Relaxed structures from a DFT study of Sn on Ga's site next to a vacancy of Ga in GaN (P63mc)

They can include metastable forms and reference structures, such as a clean host or a free molecule. Learned potentials proposed many of the starting structures, and made any amorphous part.

A periodic cell (Ga76N78Sn, charge -2), relaxed in HSE06:
155
Lattice="11.1438 -2.7574 5.1846 -1.592 -8.2721 10.3692 6.3679 -5.5148 -10.3692" pbc="T T T"
N 7.958 -6.539 -8.45
Ga 6.331 -7.386 -7.781
N 6.359 -7.356 -5.829
N 9.536 -7.358 -5.828
N 12.689 -7.346 -5.821
N 4.743 -4.614 -5.802
Ga 6.367 -9.197 -5.18
Ga 7.949 -6.456 -5.17
Ga 4.765 -6.44 -5.175
Ga 11.13 -6.436 -5.186
N 6.38 -9.193 -3.25
N 9.558 -9.189 -3.234
N 12.733 -9.192 -3.235
N 15.913 -9.2 -3.228
N 4.776 -6.449 -3.222
N 7.951 -6.44 -3.226
N 11.123 -6.431 -3.231
N 3.182 -3.681 -3.226
N 6.361 -3.68 -3.246
Ga 7.955 -10.11 -2.597
Ga 11.146 -10.112 -2.597
Ga 14.326 -10.113 -2.601
Ga 6.362 -7.377 -2.569
Ga 9.543 -7.354 -2.588
Ga 12.72 -7.351 -2.599
Ga 15.874 -7.345 -2.611
Ga 4.776 -4.607 -2.595
Ga 7.95 -4.598 -2.6
Ga 4.778 -10.124 -2.53
N 4.78 -9.919 -0.694
N 6.541 -12.968 -0.644
N 7.981 -10.098 -0.647
N 11.154 -10.107 -0.64
N 14.325 -10.117 -0.645
N 12.728 -7.354 -0.64
N 3.156 -7.327 -0.629
N 6.403 -7.33 -0.626
N 9.559 -7.346 -0.636
N 4.791 -4.616 -0.64
N 7.969 -4.585 -0.648
N 11.148 -4.594 -0.643
N 3.216 -1.895 -0.64
Ga 7.978 -11.955 -0.07
Ga 1.601 -0.932 -0.071
Ga 14.338 -11.955 0.002
Ga 11.175 -11.949 -0.002
Ga 3.217 -9.222 -0.013
Ga 6.339 -9.223 -0.014
Ga 9.555 -9.189 -0.007
Ga 12.742 -9.191 0
Ga 4.78 -6.464 -0.011
Ga 7.967 -6.421 0.004
Ga 11.146 -6.43 0.001
Ga 14.317 -6.435 0.005
Ga 3.197 -3.707 -0.007
Ga 6.372 -3.681 -0.001
N 9.55 -14.708 1.948
N 14.326 -11.951 1.935
N 8.046 -11.902 1.921
N 9.556 -3.683 1.932
N 11.165 -11.942 1.953
N 3.154 -9.165 1.958
N 6.373 -9.189 1.961
N 9.568 -9.178 1.952
N 12.743 -9.192 1.953
N 1.578 -6.43 1.956
N 4.777 -6.441 1.953
N 7.965 -6.427 1.958
N 11.149 -6.436 1.952
N 3.192 -3.703 1.953
N 6.373 -3.676 1.954
N 4.651 -11.882 2.104
Sn 6.312 -12.84 2.468
Ga 9.596 -12.874 2.59
Ga 12.758 -12.875 2.597
Ga 4.744 -10.083 2.572
Ga 7.973 -10.069 2.588
Ga 11.154 -10.108 2.592
Ga 14.331 -10.133 2.611
Ga 6.372 -7.355 2.586
Ga 12.737 -7.355 2.595
Ga 3.173 -7.347 2.588
Ga 9.556 -7.341 2.591
Ga 1.589 -4.601 2.592
Ga 4.791 -4.608 2.591
Ga 7.977 -4.582 2.608
Ga 11.139 -4.588 2.586
Ga 3.208 -1.875 2.589
Ga 6.387 -1.834 2.603
N 14.157 -15.721 4.487
N 9.548 -12.866 4.544
N 12.727 -12.864 4.545
N 1.587 -10.109 4.549
N 7.954 -10.113 4.544
N 11.134 -10.112 4.546
N 6.362 -7.362 4.545
N 9.548 -7.364 4.545
N 12.727 -7.354 4.549
N 3.177 -7.344 4.546
N 1.593 -4.595 4.541
N 4.777 -4.598 4.545
N 11.136 -4.615 4.536
N 6.377 -12.879 4.583
N 4.766 -10.085 4.567
N 7.947 -4.634 4.554
Ga 12.771 -14.721 5.169
Ga 11.156 -11.956 5.182
Ga 4.742 -11.938 5.151
Ga 7.971 -11.944 5.196
Ga 3.175 -9.182 5.189
Ga 6.356 -9.193 5.186
Ga 9.549 -9.196 5.183
Ga 12.728 -9.19 5.185
Ga 1.584 -6.433 5.196
Ga 4.775 -6.435 5.18
Ga 7.953 -6.443 5.182
Ga 11.137 -6.431 5.177
Ga 3.187 -3.684 5.183
Ga 6.383 -3.668 5.171
Ga 9.556 -3.633 5.167
N 12.692 -14.698 7.14
N 7.956 -11.948 7.141
N 11.133 -11.946 7.137
N 3.178 -9.19 7.143
N 6.367 -9.195 7.141
N 9.545 -9.199 7.134
N 11.134 -6.454 7.134
N 1.593 -6.43 7.136
N 4.778 -6.435 7.132
N 7.958 -6.444 7.137
Ga 9.55 -12.868 7.779
Ga 12.731 -12.868 7.772
Ga 1.584 -10.108 7.782
Ga 4.769 -10.115 7.77
Ga 7.957 -10.11 7.783
Ga 11.138 -10.113 7.78
Ga 6.366 -7.356 7.775
Ga 9.544 -7.366 7.778
Ga 3.177 -7.35 7.78
Ga -0.018 -7.343 7.865
N 4.782 -10.118 9.723
N 7.967 -10.106 9.726
N 11.142 -10.109 9.728
N 3.25 -7.354 9.726
N 6.388 -7.356 9.719
N 9.558 -7.359 9.724
Ga 7.964 -11.942 10.37
Ga 11.143 -11.943 10.381
Ga 3.183 -9.192 10.353
Ga 6.371 -9.193 10.368
Ga 9.555 -9.193 10.398
N 11.141 -11.951 12.321
N 6.362 -9.183 12.301
N 9.555 -9.194 12.325
Ga 7.968 -10.104 13.02
